Relaxed structures: amorphous SiO2/HfO2 with an oxide layer of 50% Ba and 50% Sn

Each slab has the added oxide between SiO2 below and HfO2 above. Learned potentials melted, quenched and relaxed it. DFT then relaxed only its middle, for up to 12 steps.

A slab (Ba4Hf24O108Si24Sn4), relaxed in r2SCAN:
164
Lattice="10.5 0 0 0 10.5 0 0 0 29" pbc="T T F"
O 7.79 6.24 5.039
O 10.41 6.859 5.03
O 4.939 6.402 5.091
O 6.233 4.165 5.265
O 9.533 4.225 5.37
O 2.525 7.428 5.414
O 0.733 9.463 5.401
O 2.498 0.951 5.58
Si 6.339 5.727 5.595
Si 9.263 5.832 5.622
O 10.414 1.648 5.686
O 7.831 2.153 5.661
O 5.089 1.95 5.823
Si 0.988 7.881 5.75
Si 1.001 0.464 6.027
Si 6.422 2.822 6.132
Si 9.294 2.764 6.095
Si 3.802 6.824 6.206
Si 3.625 1.691 6.491
O 2.949 3.075 6.978
O 3.467 5.588 7.24
O 6.349 5.993 7.201
O 9.305 6.053 7.246
O 4.55 7.909 7.172
O 0.857 7.606 7.352
O 0.977 0.293 7.633
O 1.061 4.887 7.589
O 3.947 0.714 7.725
O 9.174 3.035 7.719
O 6.599 3.22 7.719
O 7.126 8.416 7.676
Si 2.572 4.368 7.852
Si 5.906 7.375 7.907
Si 0.24 6.236 7.982
O 9.079 9.995 8.365
O 6.504 0.295 8.469
Si 7.905 3.385 8.696
Si 7.565 9.588 8.695
Si 0.057 10.367 8.877
Si 5.004 0.727 9.016
O 2.798 4.08 9.415
O 7.986 4.856 9.412
O 5.624 7.185 9.477
O 0.041 6.307 9.556
O 0.711 9.08 9.613
O 5.249 2.075 9.929
O 7.815 2.348 9.932
O 10.457 1.046 9.983
O 4.411 10.102 10.024
O 7.466 8.946 10.209
Si 6.425 7.803 10.732
Si 6.525 2.41 10.964
Si 2.536 3.82 11.021
Si 7.806 5.135 10.999
Si 0.196 5.969 11.116
Si 1.234 8.756 11.089
O 1.915 2.282 11.163
O 2.802 8.406 11.184
Si 0.707 1.254 11.396
O 1.344 4.911 11.416
O 6.764 4.007 11.549
O 7.175 6.569 11.453
Si 4.088 9.4 11.451
O 9.301 5.3 11.687
O 0.437 7.48 11.748
O 5.401 8.447 11.791
O 3.781 4.035 11.946
O 1.038 10.189 11.908
O 6.556 1.491 12.225
O 10.26 1.786 12.595
O 3.853 10.267 12.75
Ba 5.059 4.673 13.841
Si 10.433 2.675 13.942
Ba 6.155 10.382 13.968
O 1.405 3.323 14.062
O 9.056 3.503 14.228
Ba 2.032 9.678 14.421
Ba 8.945 6.283 14.757
O 0.784 7.471 14.834
O 6.716 7.66 14.789
O 3.748 6.97 14.872
O 10.459 1.81 15.391
Sn 2.029 6.192 15.574
O 3.283 1.549 15.853
O 7.374 1.048 16.023
Hf 1.859 2.909 16.038
O 3.242 4.528 15.959
Sn 5.222 7.792 15.999
O 4.127 9.479 16.024
Sn 8.538 2.647 16.054
O 0.505 4.901 16.084
O 7.33 4.324 16.151
Hf 3.489 0.302 17.438
O 5.329 6.307 17.44
O 1.524 1.377 17.618
O 2.075 6.466 17.632
O 6.121 8.759 17.604
O 9.347 3.555 17.703
O 8.871 6.19 17.773
O 1.904 9.331 17.802
O 5.402 0.85 17.887
O 9.071 1.106 17.863
O 9.058 9.097 17.859
O 5.38 3.803 18.015
O 1.942 3.855 17.973
Sn 7.081 5.095 18.011
Hf 7.278 10.494 17.96
Hf 0.17 5.169 18.106
Hf 3.715 5.041 18.151
Hf 0.166 10.403 18.315
O 3.524 1.367 19.322
Hf 8.896 7.714 19.312
Hf 2.076 7.883 19.291
Hf 5.366 2.329 19.371
Hf 8.98 2.479 19.429
O 0.26 6.726 19.417
Hf 5.482 7.869 19.354
O 7.21 1.376 19.509
Hf 1.864 2.482 19.457
O 3.773 6.595 19.477
O 7.084 6.595 19.465
O 7.388 3.911 19.701
O 3.788 9.11 19.735
O 0.202 1.309 19.813
O 0.168 3.936 19.829
O 7.226 9.166 19.821
O 3.652 3.859 19.856
O 0.271 9.144 19.864
O 1.98 2.753 21.479
O 5.478 2.752 21.479
O 8.979 2.752 21.48
O 1.977 8.002 21.48
O 5.479 8.003 21.482
O 8.979 8.003 21.482
O 1.98 0.028 21.675
O 5.482 0.027 21.674
O 8.979 0.026 21.679
O 1.982 5.278 21.672
O 5.479 5.277 21.675
O 8.98 5.276 21.678
Hf 0.231 4.164 21.963
Hf 3.73 4.163 21.963
Hf 7.228 4.164 21.963
Hf 0.23 9.413 21.966
Hf 3.73 9.415 21.964
Hf 7.229 9.413 21.968
Hf 1.981 1.5 23.062
Hf 5.48 1.498 23.062
Hf 8.98 1.499 23.064
Hf 1.981 6.748 23.062
Hf 5.479 6.748 23.064
Hf 8.981 6.748 23.064
O 0.23 2.79 23.433
O 3.729 2.792 23.435
O 7.226 2.79 23.434
O 0.23 8.038 23.437
O 3.726 8.042 23.434
O 7.229 8.041 23.439
O 0.23 0.351 23.489
O 3.731 0.351 23.488
O 7.229 0.351 23.493
O 0.233 5.598 23.488
O 3.73 5.601 23.491
O 7.228 5.602 23.488

A slab (Ba4Hf24O108Si24Sn4), relaxed in r2SCAN:
164
Lattice="10.5 0 0 0 10.5 0 0 0 30" pbc="T T F"
O 8.519 3.264 5.529
O 7.074 5.351 5.459
O 4.987 6.878 5.619
O 9.658 9.838 5.65
O 0.181 1.954 5.798
O 0.359 4.674 5.81
O 10.15 7.222 5.821
O 5.812 2.971 5.897
O 3.707 4.437 5.933
O 2.232 6.563 5.888
O 7.643 7.976 5.899
Si 7.146 3.866 6.127
Si 6.57 6.749 6.109
Si 9.993 3.36 6.221
Si 3.713 6.039 6.281
Si 9.18 8.419 6.326
Si 0.029 0.477 6.449
Si 0.732 6.16 6.39
O 3.584 1.677 6.542
Si 4.358 3.107 6.63
O 1.559 10.446 6.658
Si 2.772 0.63 7.5
O 6.54 6.491 7.697
O 9.819 3.483 7.832
O 7.267 3.893 7.752
O 9.779 0.637 7.894
O 3.912 6.239 7.885
O 9.44 8.628 7.945
O 0.684 6.24 8.02
O 3.672 9.899 8.102
O 4.418 3.445 8.201
O 2.139 1.494 8.728
Si 8.556 4.02 8.707
Si 5.299 6.483 8.709
O 8.817 5.601 9.03
Si 9.726 9.904 8.97
O 5.257 8.023 9.239
Si 10.364 5.964 9.374
Si 4.622 9.486 9.354
O 5.693 0.208 9.578
Si 4.72 3.83 9.752
O 5.428 5.332 9.818
O 0.639 10.091 9.76
Si 1.353 1.024 10.096
O 8.563 3.306 10.148
O 8.59 9.775 10.096
O 5.918 2.808 10.238
O 0.344 4.689 10.281
O 10.484 7.288 10.305
O 0.288 2.105 10.581
O 3.482 3.718 10.709
O 3.715 9.414 10.703
Si 5.949 1.31 10.771
Si 9.981 3.447 10.958
O 2.246 0.889 11.467
O 7.35 0.981 11.544
Si 7.879 9.946 11.523
O 6.584 8.96 11.695
Si 3.564 0.045 11.848
Si 0.569 7.364 11.804
O 4.783 1.097 11.882
O 1.847 6.397 12.074
O 1.174 8.742 12.38
O 9.842 3.688 12.522
Ba 2.242 3.879 12.788
O 9.787 7.042 12.839
O 8.819 9.582 12.812
O 3.704 9.714 13.242
Hf 2.676 7.77 13.403
Sn 5.981 8.526 13.502
O 4.602 7.176 13.718
Si 9.069 8.235 13.706
Ba 8.106 4.692 13.966
O 7.626 7.546 14.108
O 4.117 3.957 14.538
O 1.931 6.398 14.724
O 5.871 9.819 14.941
O 9.829 8.612 15.09
O 2.235 8.918 15.122
O 6.304 2.64 15.223
O 3.821 1.442 15.528
Si 4.687 2.849 15.537
Sn 3.924 9.995 15.486
Sn 0.765 7.476 15.884
O 9.795 6.011 16.067
Ba 3.929 5.992 16.428
Sn 7.551 1.847 16.6
O 8.536 3.772 16.672
O 4.628 3.51 17.024
O 4.351 8.763 16.958
O 0.775 4.029 17.135
Si 9.838 4.722 17.064
Ba 7.981 8.798 17.441
O 1.632 7.631 17.608
O 6.672 2.256 18.473
O 9.473 5.114 18.638
O 6.124 7.44 18.601
O 6.204 10.194 18.68
O 10.06 10.313 18.683
O 2.849 2.286 18.796
O 2.942 4.883 18.803
O 9.779 7.705 18.819
Hf 4.701 8.928 18.935
O 2.794 9.891 18.937
O 9.827 2.547 18.953
Hf 4.588 3.514 19.036
O 6.317 4.753 18.957
Hf 1.226 3.438 19.076
Hf 0.93 8.903 19.12
Hf 8.071 3.58 19.267
O 4.27 7.352 20.23
Hf 6.423 0.834 20.317
Hf 2.874 0.881 20.334
Hf 9.84 0.961 20.338
Hf 6.201 6.275 20.256
Hf 9.755 6.351 20.316
O 4.731 2.042 20.406
Hf 2.764 6.065 20.433
O 1.174 7.333 20.45
O 1.145 2.012 20.587
O 7.981 7.255 20.598
O 8.027 2.148 20.689
O 1.002 4.772 20.68
O 4.537 4.818 20.82
O 8.148 4.847 20.842
O 4.652 10.047 20.794
O 8.115 10.152 20.806
O 1.03 10.044 20.852
O 2.824 0.717 22.471
O 6.329 0.714 22.47
O 9.826 0.717 22.474
O 2.823 5.968 22.472
O 6.328 5.965 22.467
O 9.829 5.965 22.468
O 2.827 3.439 22.667
O 6.327 3.437 22.66
O 9.828 3.437 22.669
O 2.826 8.69 22.669
O 6.328 8.686 22.663
O 9.826 8.688 22.664
Hf 1.077 4.554 22.956
Hf 4.577 4.553 22.951
Hf 8.078 4.552 22.95
Hf 1.075 9.804 22.956
Hf 4.577 9.802 22.953
Hf 8.077 9.804 22.954
Hf 2.827 1.966 24.056
Hf 6.327 1.966 24.053
Hf 9.826 1.966 24.06
Hf 2.826 7.216 24.057
Hf 6.327 7.215 24.053
Hf 9.826 7.215 24.053
O 1.076 0.671 24.431
O 4.576 0.67 24.425
O 8.077 0.671 24.43
O 1.074 5.921 24.43
O 4.579 5.919 24.426
O 8.078 5.921 24.423
O 1.077 3.114 24.483
O 4.578 3.112 24.478
O 8.073 3.114 24.48
O 1.074 8.364 24.481
O 4.577 8.361 24.48
O 8.075 8.363 24.481

A slab (Ba4Hf24O108Si24Sn4), relaxed in r2SCAN:
164
Lattice="10.5 0 0 0 10.5 0 0 0 29" pbc="T T F"
O 1.726 0.815 5.107
O 8.563 4.352 5.161
O 8.873 7.211 5.24
O 9.904 9.843 5.229
O 4.494 1.259 5.306
O 7.326 1.817 5.431
O 9.898 2.016 5.465
O 2.766 3.223 5.489
O 5.592 3.574 5.713
Si 0.227 0.651 5.769
Si 2.967 1.622 5.8
Si 8.563 2.838 5.847
Si 8.208 5.837 5.817
O 6.58 5.995 5.77
Si 5.797 2.002 5.974
O 1.761 5.754 5.993
Si 9.53 8.482 6.056
Si 2.728 4.519 6.442
Si 5.654 4.928 6.578
O 0.451 7.987 6.61
O 4.114 5.325 6.704
Si 1.43 6.865 7.144
O 8.553 8.902 7.269
O 0.432 0.506 7.385
O 2.876 1.287 7.394
O 8.64 5.703 7.388
O 5.712 1.647 7.545
O 8.455 3.114 7.46
O 2.737 7.598 7.774
O 2.188 3.916 7.857
O 6.353 4.644 8.024
Si 7.969 4.474 8.235
O 4.339 9.802 8.262
Si 1.719 0.686 8.369
O 0.811 6.047 8.396
Si 5.423 0.488 8.654
Si 3.236 8.756 8.749
O 6.681 10.021 8.687
Si 8.082 9.222 8.767
O 1.945 9.713 9.025
Si 1.691 4.853 9.082
O 7.591 7.869 9.569
O 1.664 1.577 9.689
O 8.527 4.476 9.708
O 9.118 9.994 9.731
O 3.011 5.455 9.817
O 5.02 1.292 10.001
O 0.805 3.999 10.108
O 3.564 8.047 10.168
O 9.725 1.831 10.396
Si 0.667 2.474 10.608
Si 3.104 6.646 10.89
Si 9.097 0.472 11.041
Si 7.303 7.565 11.162
Si 8.441 4.914 11.266
O 3.574 3.18 11.367
O 7.214 5.95 11.366
O 1.561 6.92 11.351
Si 4.585 1.907 11.463
O 7.678 0.964 11.61
O 9.812 5.561 11.818
O 5.931 8.155 11.796
Ba 1.823 9.655 11.807
O 8.596 8.09 11.921
O 8.152 3.589 12.091
O 1.005 2.289 12.162
O 4.043 6.432 12.168
O 3.85 0.695 12.252
O 9.941 10.355 12.29
O 5.826 2.456 12.382
Si 0.586 6.255 12.524
Si 7.419 2.243 12.595
Sn 2.394 3.401 12.978
Si 4.912 7.624 12.971
O 1.488 5.12 13.28
O 3.849 8.796 13.394
O 0.275 7.524 13.475
Sn 9.151 8.921 13.603
O 7.379 9.653 13.993
O 7.926 2.112 14.108
Hf 3.967 0.278 14.28
O 3.376 2.463 14.287
O 5.617 6.962 14.259
O 5.53 1.117 15.027
O 2.399 0.173 15.387
O 9.978 9.142 15.358
Ba 5.492 3.626 15.507
O 0.451 2.168 15.59
Sn 9.069 2.516 15.716
Sn 6.64 10.174 15.75
Ba 1.838 8.117 16.047
O 4.794 9.175 15.98
O 8.255 4.204 16.215
O 3.808 5.81 16.151
Hf 5.37 7.171 16.286
O 8.276 0.831 16.548
O 7.359 8.484 16.612
Hf 1.928 1.469 16.904
O 3.398 2.902 16.955
Hf 9.13 9.336 17.178
Hf 2.728 4.793 17.568
O 6.403 5.973 17.582
O 0.539 10.451 17.614
O 6.119 0.142 17.728
O 1.43 6.271 17.789
O 6.444 2.972 17.964
O 1.21 3.256 18.015
O 4.295 7.692 18.02
O 9.837 7.902 18.222
O 3.187 0.256 18.319
Hf 7.711 4.501 18.259
Hf 4.748 9.544 18.579
Hf 7.471 1.345 18.664
O 8.842 2.789 18.789
O 3.922 5.12 19.061
O 8.861 10.312 19.067
O 9.425 5.2 19.198
Hf 0.342 6.651 19.453
Ba 4.158 2.509 19.595
Hf 0.043 3.424 19.603
Hf 5.346 6.475 19.571
Hf 0.289 10.237 19.63
O 5.882 8.415 19.927
O 6.66 5.052 20.046
O 0.984 1.535 20.081
O 1.189 8.458 20.106
O 6.377 1.353 20.195
O 1.295 4.912 20.161
O 5.16 3.2 21.762
O 10.41 3.2 21.756
O 5.157 6.702 21.762
O 10.408 6.701 21.757
O 5.156 10.201 21.763
O 10.407 10.199 21.757
O 2.439 3.201 21.956
O 7.687 3.201 21.959
O 2.437 6.7 21.956
O 7.685 6.704 21.96
O 2.435 10.201 21.957
O 7.685 10.202 21.96
Hf 1.325 1.451 22.24
Hf 6.574 1.452 22.248
Hf 1.326 4.949 22.241
Hf 6.575 4.952 22.246
Hf 1.323 8.45 22.241
Hf 6.572 8.452 22.249
Hf 3.91 3.199 23.346
Hf 9.162 3.2 23.344
Hf 3.908 6.699 23.346
Hf 9.161 6.701 23.344
Hf 3.907 10.2 23.347
Hf 9.161 10.2 23.344
O 5.205 1.45 23.719
O 10.456 1.452 23.712
O 10.457 4.948 23.712
O 5.205 4.95 23.716
O 5.204 8.45 23.721
O 10.456 8.451 23.715
O 2.763 1.451 23.769
O 8.015 1.452 23.773
O 2.764 4.95 23.77
O 8.017 4.953 23.772
O 2.763 8.45 23.768
O 8.016 8.453 23.773

A slab (Ba4Hf24O108Si24Sn4), relaxed in r2SCAN:
164
Lattice="10.5 0 0 0 10.5 0 0 0 29" pbc="T T F"
O 9.453 1.031 5.065
O 2.692 1.472 5.078
O 0.976 9.902 5.057
O 3.265 4.152 5.3
O 4.354 6.725 5.323
O 9.105 8.671 5.264
O 3.424 9.337 5.25
O 8.498 3.562 5.447
Si 9.963 10.041 5.577
O 0.69 3.065 5.696
O 5.934 4.643 5.735
Si 2.359 10.477 5.672
Si 2.338 2.895 5.828
O 8.193 6.123 5.791
Si 9.647 2.476 5.86
Si 4.397 5.188 5.938
Si 4.208 8.184 6.07
Si 7.524 4.675 6.175
O 5.645 8.907 6.349
Si 8.807 7.499 6.397
O 9.979 10.101 7.199
O 2.252 0.192 7.304
O 10.143 7.243 7.26
O 9.347 2.107 7.423
O 2.799 2.696 7.384
O 3.351 7.867 7.423
O 3.961 5.355 7.507
O 7.769 8.031 7.504
Si 6.704 9.219 7.534
O 7.481 0.161 7.551
O 7.533 4.379 7.761
Si 9.003 0.622 7.98
Si 2.952 1.328 8.249
Si 3.072 6.487 8.259
O 1.5 6.109 8.392
O 4.458 0.77 8.513
Si 0.128 6.81 8.719
O 5.796 9.121 8.878
Si 8.058 4.999 9.223
O 9.504 5.772 9.242
O 9.154 0.431 9.573
Si 4.647 10.031 9.563
O 2.263 1.665 9.675
O 0.758 8.001 9.702
O 3.125 9.435 9.734
O 7.032 6.094 9.823
O 3.326 6.87 9.805
O 8.159 3.741 10.242
Si 2.351 8.088 10.224
Si 8.733 0.165 11.107
O 4.98 5.277 11.102
O 5.165 10.361 11.076
Si 2.124 2.336 11.171
Si 6.198 6.34 11.207
O 5.58 7.829 11.215
O 7.62 9.526 11.347
O 0.79 3.096 11.498
O 6.018 2.881 11.552
Si 7.635 3.074 11.612
O 3.446 3.21 11.571
O 8.204 1.546 11.765
O 2.221 8.191 11.824
Si 6.083 9.22 11.845
Si 4.818 3.934 11.966
O 9.992 10.258 12.029
O 2.248 1.055 12.242
Sn 1.365 9.858 12.289
O 7.059 6.194 12.554
O 8.036 3.7 13.039
O 5.951 9.27 13.439
O 5.049 4.28 13.53
Ba 10.4 2.561 13.729
O 1.144 9.327 14.135
Ba 6.063 1.589 14.233
Sn 6.997 5.158 14.278
O 3.597 0.086 14.699
O 8.761 6.003 14.933
O 3.362 8.071 15.083
Si 2.466 9.431 15.091
Sn 5.306 8.541 15.343
O 6.082 6.701 15.449
Ba 3.21 5.189 15.46
O 6.936 3.7 15.601
Ba 8.966 8.574 15.591
O 1.769 2.728 15.673
O 10.03 3.882 15.942
O 6.494 9.998 15.939
O 4.552 2.815 16.007
Si 9.844 5.479 16.032
O 0.681 6.416 15.952
Hf 3.176 1.421 16.235
O 1.808 10.167 16.356
Sn 0.682 3.032 17.448
Hf 6.002 3.329 17.438
O 4.925 8.371 17.504
O 4.486 0.784 17.628
O 10.082 1.212 17.59
O 4.662 5.159 17.582
O 9.483 5.78 17.591
O 10.176 8.533 17.789
O 7.133 1.55 17.856
O 1.837 4.786 17.895
O 7.459 8.365 17.882
O 2.101 1.595 18.031
O 7.151 4.891 18.032
O 2.136 8.341 18.084
Hf 6.19 10.152 18.108
Hf 0.873 6.731 18.217
Hf 6.119 6.653 18.153
Hf 0.923 10.164 18.299
O 9.962 3.347 19.005
O 4.785 3.091 19.116
Hf 8.731 1.506 19.276
Hf 3.454 4.815 19.335
Hf 8.693 4.947 19.399
Hf 3.647 8.397 19.407
Hf 8.856 8.437 19.42
Hf 3.622 1.445 19.467
O 4.785 6.701 19.605
O 10.053 6.728 19.739
O 4.853 10.03 19.67
O 7.509 10.222 19.738
O 9.98 10.233 19.69
O 2.27 6.544 19.817
O 7.473 6.706 19.823
O 2.285 10.209 19.841
O 7.659 3.17 19.929
O 2.416 3.157 19.961
O 3.443 1.424 21.52
O 8.694 1.423 21.521
O 3.443 4.917 21.518
O 8.692 4.92 21.523
O 3.441 8.422 21.515
O 8.691 8.421 21.52
O 0.915 1.426 21.716
O 6.165 1.419 21.709
O 0.913 4.921 21.714
O 6.165 4.915 21.714
O 0.913 8.422 21.716
O 6.163 8.417 21.712
Hf 2.033 3.174 22.004
Hf 7.283 3.168 22.002
Hf 2.028 6.671 21.999
Hf 7.279 6.667 22.003
Hf 2.029 10.174 22.002
Hf 7.28 10.169 22.002
Hf 4.697 1.417 23.103
Hf 9.946 1.423 23.107
Hf 4.694 4.915 23.103
Hf 9.945 4.92 23.107
Hf 4.692 8.417 23.1
Hf 9.942 8.42 23.106
O 0.594 3.174 23.532
O 3.402 3.172 23.479
O 5.844 3.164 23.528
O 8.651 3.171 23.479
O 0.59 6.67 23.528
O 3.398 6.672 23.471
O 5.839 6.665 23.527
O 8.647 6.674 23.478
O 0.59 10.173 23.527
O 3.399 10.169 23.475
O 5.841 10.167 23.525
O 8.649 10.171 23.478

A slab (Ba4Hf24O108Si24Sn4), relaxed in r2SCAN:
164
Lattice="10.5 0 0 0 10.5 0 0 0 30" pbc="T T F"
O 9.097 1.572 5.495
O 8.231 4.339 5.584
O 7.171 6.848 5.585
O 8.261 9.441 5.641
O 0.413 10.182 5.884
Si 9.341 0.075 6.146
O 3.192 10.084 6.236
Si 8.939 3.014 6.287
O 5.529 4.785 6.256
Si 7.1 5.345 6.266
Si 7.196 8.347 6.273
O 5.653 8.899 6.291
O 5.599 0.946 6.469
O 2.897 3.779 6.708
O 10.487 3.394 6.798
Si 4.717 10.113 6.856
Si 1.708 10.411 6.868
O 1.726 1.472 7.307
O 7.702 2.66 7.311
Si 4.393 4.19 7.314
Si 1.526 3.075 7.372
Si 6.295 1.896 7.608
O 9.164 0.213 7.764
O 7.541 5.536 7.825
O 7.702 8.119 7.802
O 5.116 2.912 8.01
O 1.435 9.415 8.124
O 4.138 5.215 8.547
O 4.487 10.1 8.465
O 6.744 0.899 8.799
Si 7.386 6.855 8.769
O 1.603 3.578 8.905
Si 8.28 0.438 9.084
O 5.848 6.997 9.268
Si 1.553 9.402 9.728
Si 4.902 5.812 9.837
O 8.089 9.559 9.936
O 9.164 1.399 10.011
O 8.419 6.653 9.986
Si 4.333 9.86 10.03
O 3.04 8.887 10.17
O 1.419 0.412 10.319
O 5.881 4.67 10.394
O 0.476 8.451 10.447
Si 1.335 3.736 10.505
O 5.578 9.208 10.787
O 3.966 0.709 10.865
O 10.29 3.51 10.909
O 1.769 5.16 11.104
O 4.023 6.359 11.066
O 7.654 3.054 11.159
Si 7.144 9.371 11.222
Si 9.135 2.426 11.257
O 2.282 2.686 11.295
Si 2.462 1.106 11.36
Si 8.38 6.727 11.605
Si 6.73 4.241 11.68
Si 0.517 8.023 12.023
O 7.476 8.002 12.016
Si 2.771 6.014 12.065
O 7.245 0.07 12.216
O 7.681 5.431 12.241
O 9.852 6.916 12.232
O 1.964 7.402 12.367
O 9.29 1.862 12.761
O 5.728 3.787 12.84
O 2.252 0.554 12.858
O 0.282 9.29 12.999
O 3.193 5.443 13.493
Ba 4.555 9.339 13.531
Sn 7.738 1.127 13.791
O 5.61 1.261 13.794
Si 1.333 10.177 13.935
Si 5.605 2.823 14.161
O 5.253 7.325 14.699
O 2.342 9.225 14.703
O 7.173 2.854 14.828
O 0.54 0.671 14.915
O 4.423 3.479 14.997
Sn 4.613 5.521 15.038
O 8.127 10.321 15.153
O 6.451 5.181 15.948
Ba 7.558 7.505 16.105
Ba 1.372 3.506 16.283
Sn 9.695 0.225 16.359
Ba 1.54 7.4 16.372
O 3.493 5.579 16.665
O 9.636 2.09 16.819
O 10.24 5.501 16.811
O 9.838 8.861 16.829
Sn 6.838 3.495 16.894
O 5.603 2.018 17.136
O 8.275 3.708 18.317
O 3.2 0.155 18.53
O 8.446 0.196 18.515
O 3.209 3.555 18.488
O 5.787 4.207 18.536
O 8.4 7.215 18.537
O 0.419 0.262 18.553
Hf 4.225 5.551 18.631
O 5.627 7.272 18.551
O 3.087 7.41 18.552
O 0.412 3.655 18.715
Hf 9.744 5.521 18.73
O 0.431 7.278 18.733
O 5.684 10.496 18.741
Hf 4.42 1.811 18.789
Hf 9.609 1.99 18.939
Hf 9.607 8.928 18.98
Hf 4.358 8.964 19.116
Hf 1.774 0.239 20.126
Hf 7.066 0.219 20.131
Hf 6.985 7.152 20.122
Hf 1.853 3.665 20.152
Hf 6.968 3.839 20.173
O 2.919 5.463 20.183
Hf 1.788 7.222 20.205
O 8.121 2.046 20.301
O 8.186 5.423 20.27
O 2.906 1.914 20.374
O 8.115 8.95 20.366
O 5.608 2.037 20.453
O 2.908 9.008 20.515
O 0.374 1.923 20.598
O 0.426 5.484 20.562
O 5.611 5.523 20.621
O 0.374 9.02 20.596
O 5.625 8.872 20.67
O 1.523 0.223 22.264
O 6.775 0.231 22.271
O 1.525 3.727 22.265
O 6.775 3.721 22.27
O 1.524 7.225 22.269
O 6.774 7.225 22.27
O 4.247 0.226 22.46
O 9.496 0.225 22.459
O 4.247 3.724 22.463
O 9.497 3.726 22.462
O 4.248 7.224 22.464
O 9.496 7.226 22.463
Hf 0.111 1.976 22.746
Hf 0.112 8.976 22.75
Hf 5.364 1.975 22.756
Hf 0.112 5.476 22.751
Hf 5.361 5.474 22.753
Hf 5.362 8.977 22.751
Hf 2.775 0.224 23.849
Hf 8.027 0.225 23.854
Hf 2.775 3.723 23.852
Hf 8.027 3.724 23.855
Hf 2.776 7.224 23.853
Hf 8.026 7.225 23.854
O 1.481 1.976 24.219
O 6.732 1.978 24.233
O 1.481 5.475 24.226
O 6.732 5.476 24.226
O 1.481 8.979 24.224
O 6.732 8.979 24.224
O 3.922 1.973 24.278
O 9.175 1.974 24.275
O 3.923 5.473 24.278
O 9.174 5.475 24.277
O 3.922 8.975 24.275
O 9.174 8.975 24.277

A slab (Ba4Hf24O108Si24Sn4), relaxed in r2SCAN:
164
Lattice="10.5 0 0 0 10.5 0 0 0 30" pbc="T T F"
O 8.393 4.509 5.385
O 8.244 7.063 5.375
O 7.973 9.884 5.459
O 0.347 5.81 5.596
O 7.394 2.097 5.727
O 5.726 4.216 5.86
O 3.001 4.612 5.889
Si 9.213 5.822 5.911
O 9.852 1.128 6.063
Si 8.248 0.815 6.236
Si 7.237 3.66 6.163
Si 8.273 8.459 6.216
O 0.649 3.451 6.306
Si 1.443 4.853 6.399
O 4.195 2.248 6.496
Si 4.308 3.884 6.583
O 9.821 8.393 6.653
Si 0.405 1.994 6.943
O 1.873 1.411 7.194
O 9.158 5.789 7.538
O 1.326 9.439 7.463
Si 3.43 1.327 7.584
O 7.431 8.527 7.632
O 3.8 10.243 7.688
O 7.784 0.582 7.789
O 7.485 3.846 7.776
O 1.698 5.361 7.93
Si 0.031 8.687 8.056
O 4.382 4.26 8.187
O 10.147 2.132 8.339
O 3.086 7.684 8.25
Si 2.68 9.255 8.311
Si 8.338 4.94 8.634
Si 7.905 9.722 8.67
Si 1.965 6.646 8.869
O 0.535 7.417 8.926
O 9.495 9.501 9
O 3.798 1.893 9.056
O 7.365 5.863 9.537
Si 4.192 3.407 9.561
O 9.512 4.255 9.585
Si 10.154 2.749 9.847
O 2.23 9.538 9.851
O 7.051 9.515 10.021
O 2.328 6.471 10.389
O 5.495 3.374 10.544
O 3.035 4.071 10.495
O 1.109 2.404 10.559
O 9.065 2.12 10.842
Si 7.082 6.358 11.031
O 5.599 6.954 11.216
Si 2.463 5.267 11.431
O 8.178 7.624 11.44
O 6.666 1.277 11.505
Si 7.576 9.214 11.547
Si 2.242 9.343 11.459
O 3.841 1.787 11.612
Si 2.186 1.869 11.741
Si 5.391 2.267 11.775
O 3.662 8.621 11.763
O 8.785 10.249 11.822
Si 8.262 1.299 11.946
O 1.911 0.31 11.993
O 1.074 5.042 12.187
O 7.522 5.353 12.208
Si 4.399 7.294 12.283
O 3.606 5.849 12.429
O 1.162 8.516 12.368
O 6.604 9.222 12.79
O 1.892 2.627 13.12
O 5.62 2.676 13.316
Sn 8.79 6.535 13.277
O 8.39 1.792 13.469
O 4.756 7.482 13.835
Sn 0.739 4.015 13.891
Si 0.785 8.746 13.953
O 9.541 4.983 14.19
O 9.976 7.831 14.179
O 0.555 10.27 14.469
Ba 5.465 4.902 14.591
O 7.396 7.079 14.562
Hf 6.699 1.453 14.685
Hf 6.064 8.619 14.757
O 5.367 0.035 14.891
O 2.04 8.247 14.902
O 1.976 4.744 15.277
O 0.11 2.764 15.408
Sn 9.958 0.912 15.644
O 8.091 0.261 15.711
O 6.369 2.684 16.099
Sn 2.378 6.78 16.167
O 4.082 5.996 16.386
Ba 3.355 10.475 16.549
Ba 8.717 6.245 16.633
O 5.434 8.203 16.569
O 0.709 6.148 16.94
O 6.54 5.092 16.988
Hf 1.151 3.887 17.089
O 10.355 0.505 17.531
O 1.898 2.135 17.49
O 9.896 4.047 17.923
Hf 5.418 6.466 17.898
Hf 6.204 3.194 18.07
O 2.508 7.771 18.085
O 5.162 1.319 18.178
O 4.644 4.429 18.44
Ba 8.037 10.194 18.533
O 7.009 7.594 18.573
O 9.648 7.687 18.665
O 1.916 4.816 18.817
O 7.808 2.365 18.937
Hf 0.812 6.653 18.971
Hf 1.053 1.131 19.174
O 2.71 10.283 19.261
O 7.57 5.06 19.399
Hf 9.053 3.709 19.748
O 4.487 6.666 19.793
Hf 4.285 1.005 19.934
O 2.67 2.309 19.966
Hf 3.451 4.147 19.959
Hf 8.232 6.842 19.955
Hf 3.373 8.291 20.043
O 10.426 10.24 20.147
O 0.092 2.504 20.351
O 5.127 2.836 20.371
O 10.045 5.734 20.36
O 4.914 9.674 20.592
O 1.707 7.284 20.661
O 6.985 7.105 21.489
O 9.315 8.037 21.607
O 8.828 3.927 21.834
O 3.727 4.473 21.986
O 3.744 1.093 22.146
O 6.358 1.091 22.095
O 9.065 1.196 22.123
O 6.255 4.538 22.104
O 3.794 7.943 22.11
Hf 10.152 10.003 22.06
O 0.973 4.566 22.329
Hf 0.303 6.562 22.311
Hf 5.234 2.819 22.481
Hf 5.34 6.353 22.511
Hf 10.402 2.764 22.588
O 1.045 0.907 22.653
Hf 5.141 10.032 22.824
O 1.066 8.51 22.859
Hf 7.916 7.774 23.183
O 5.94 8.301 23.313
Hf 7.827 4.466 23.507
O 9.219 6.199 23.519
Hf 2.521 4.568 23.631
O 8.655 9.674 23.622
Hf 7.695 1.153 23.66
Hf 2.62 1.289 23.792
Hf 2.761 7.915 23.768
O 3.867 2.889 24.022
O 6.588 2.905 23.99
O 6.789 6.14 24.009
O 3.946 6.181 24.03
O 9.063 2.822 24.141
O 1.491 6.324 24.072
O 1.39 2.898 24.194
O 3.322 9.87 24.217
O 6.078 0.21 24.399
